Relaxed structures from a DFT study of the aqueous cleavage of the Si-F bond of Si(OH)3-F by water; 3 further explicit waters

They can include metastable forms and fragments. Learned potentials proposed many of the starting structures.

The reactants' complex (1 F, 11 H, 7 O and 1 Si atoms, singlet), relaxed in B3LYP-D4 in a continuum of water:
20
pbc="F F F"
O -1.9 -1.257 0.378
Si -0.452 -2.025 0.495
O 0.238 -1.99 -0.96
O 0.444 -1.504 1.731
F -0.75 -3.575 0.814
O 1.893 -0.036 -1.583
O -2.091 1.095 -1.113
O 0.844 1.087 2.034
O 0.394 1.974 -0.511
H -2.452 -1.164 1.171
H 0.89 -1.263 -1.196
H 0.614 -0.521 1.854
H 1.436 0.766 -1.223
H 2.727 -0.095 -1.093
H -2.09 0.234 -0.638
H -2.188 0.864 -2.05
H 1.763 1.285 2.27
H 0.712 1.489 1.138
H 0.501 2.908 -0.747
H -0.534 1.725 -0.771

The products' complex (1 F, 11 H, 7 O and 1 Si atoms, singlet), relaxed in B3LYP-D4 in a continuum of water:
20
pbc="F F F"
O -0.477 1.709 -0.306
Si 1.093 1.481 0.041
O 1.389 0.886 1.525
O 1.877 2.917 0.032
F 0.88 -1.681 1.939
O -2.449 0.147 0.739
O 0.189 -1.708 -1.963
O 1.664 0.482 -1.148
O -0.902 -2.081 0.441
H -1.186 1.14 0.082
H 1.223 -0.072 1.706
H 1.789 3.492 -0.742
H -2.686 0.366 1.655
H -3.283 0.178 0.244
H -0.446 -1.435 -2.644
H 0.724 -0.904 -1.77
H 0.059 -1.883 1.253
H 2.611 0.273 -1.156
H -0.538 -1.979 -0.487
H -1.533 -1.327 0.558

An intermediate (1 F, 11 H, 7 O and 1 Si atoms, singlet), relaxed in B3LYP-D4 in a continuum of water:
20
pbc="F F F"
O -0.8 -1.515 0.483
Si -0.328 -0.262 1.513
O 0.355 -0.635 2.997
O -0.532 1.326 0.986
F -1.916 -0.234 2.225
O 1.295 -0.23 0.791
O -0.15 -1.652 -2.167
O 1.576 0.209 -1.604
O 0.333 2.475 -1.335
H -1.71 -1.812 0.635
H -0.297 -0.762 3.7
H -1.4 1.689 1.217
H 1.867 -0.957 1.078
H 0.931 -0.469 -1.995
H -0.463 -1.654 -1.225
H 1.126 1.114 -1.68
H 1.504 0.001 -0.528
H -0.919 -1.388 -2.695
H -0.041 2.134 -0.483
H -0.432 2.623 -1.912

An intermediate (1 F, 11 H, 7 O and 1 Si atoms, singlet), relaxed in B3LYP-D4 in a continuum of water:
20
pbc="F F F"
O -1.711 -1.463 -0.527
Si -1.135 -0.581 0.761
O -0.641 -1.302 2.178
O -0.791 1.048 0.54
F -2.702 -0.247 1.364
O 0.557 -0.985 0.112
O 2.603 0.024 1.43
O 1.071 -0.425 -2.386
O 0.288 2.094 -1.771
H -2.677 -1.488 -0.584
H -1.304 -1.271 2.883
H -1.503 1.636 0.835
H 1.332 -0.608 0.63
H 0.464 -0.857 -3.006
H 2.406 0.927 1.727
H 0.779 0.522 -2.343
H 0.738 -0.819 -0.87
H 2.795 -0.466 2.245
H -0.13 1.775 -0.935
H -0.437 2.484 -2.283
